Relaxed point defects in RuMg2F6 (P42/mnm)

Each is one defect in a periodic cell, named by the atoms that it adds and removes. Nearby atoms may have rearranged, and its site needn't be the most stable one. Unless it was free, the lattice is the bulk crystal's, which may come from another functional.

One Ru vacancy (F60Mg20Ru9, net moment 2 μB), relaxed in r2SCAN:
89
Lattice="4.7076 0 9.3072 -9.4152 -4.7076 0 23.5381 0 0" pbc="T T T"
Ru 4.703 -4.705 0.001
F -3.28 -3.263 0
F 1.512 -3.305 0.002
F 6.187 -3.244 0
F 15.635 -3.204 0.004
F 3.3 -1.517 0.003
F 7.936 -1.464 0
F 17.403 -1.445 0
Ru 4.707 -0.014 0.009
Ru 9.42 -0.002 -0.001
Mg 16.422 -2.421 1.514
Mg -2.295 -2.295 1.506
F -5.628 -3.788 1.627
F -0.933 -3.779 1.623
F 8.454 -3.766 1.609
F 3.776 -3.75 1.609
Mg 11.788 -2.371 1.554
Mg 2.336 -2.333 1.555
Mg 7.057 -2.348 1.56
F 10.343 -0.955 1.61
F 5.659 -0.938 1.623
F 15.063 -0.926 1.627
F 19.756 -0.926 1.607
F 13.098 -3.666 1.783
F 1.029 -1.038 1.79
F -3.278 -3.277 3.018
F 6.103 -3.286 3.04
F 8 -1.393 3.037
F 17.419 -1.433 3.019
Mg 23.533 -0.001 2.954
Mg -4.693 -4.697 3.141
Mg 4.689 -4.698 3.094
F 1.474 -3.381 3.066
F 15.563 -3.3 3.078
F 10.738 -3.247 3.062
F 3.378 -1.468 3.077
F 22.107 -1.422 3.065
F 12.648 -1.325 3.065
Mg 9.429 -0.003 3.099
Mg 18.822 -0.012 3.091
F 8.526 -3.835 4.639
F 13.214 -3.843 4.636
Ru 11.762 -2.356 4.649
F 0.885 -0.911 4.648
F 14.996 -0.898 4.631
F -0.879 -3.809 4.654
F 3.835 -3.81 4.676
F 17.946 -3.796 4.659
Ru -2.354 -2.354 4.654
Ru 2.355 -2.361 4.656
Ru 7.069 -2.352 4.658
Ru 16.476 -2.346 4.651
F 5.617 -0.865 4.671
F 10.305 -0.873 4.668
F 19.709 -0.898 4.653
Mg 0.009 -4.696 6.216
Mg 9.402 -4.705 6.208
F 6.183 -3.382 6.242
F -3.277 -3.285 6.242
F 15.452 -3.24 6.23
F 8.093 -1.46 6.245
F 3.267 -1.407 6.229
F 17.356 -1.327 6.241
Mg 14.142 -0.01 6.213
Mg 23.523 -0.011 6.166
F 1.411 -3.274 6.288
F 10.831 -3.315 6.27
F 12.727 -1.421 6.267
F 22.108 -1.431 6.29
Mg -4.702 -4.707 6.353
F 17.802 -3.67 7.517
F 5.733 -1.042 7.524
F -0.926 -3.782 7.7
F 3.768 -3.782 7.68
F 8.488 -3.752 7.697
F 13.171 -3.769 7.684
Mg 11.774 -2.359 7.747
F 15.054 -0.958 7.698
F 10.376 -0.942 7.698
F 19.763 -0.928 7.684
F 24.459 -0.919 7.68
Mg 16.495 -2.375 7.752
Mg 21.125 -2.413 7.801
Mg 2.408 -2.286 7.793
Mg 7.042 -2.337 7.753
Ru 14.123 -4.693 9.298
F 15.531 -3.191 9.304
F 3.195 -1.504 9.303
F 17.318 -1.402 9.305
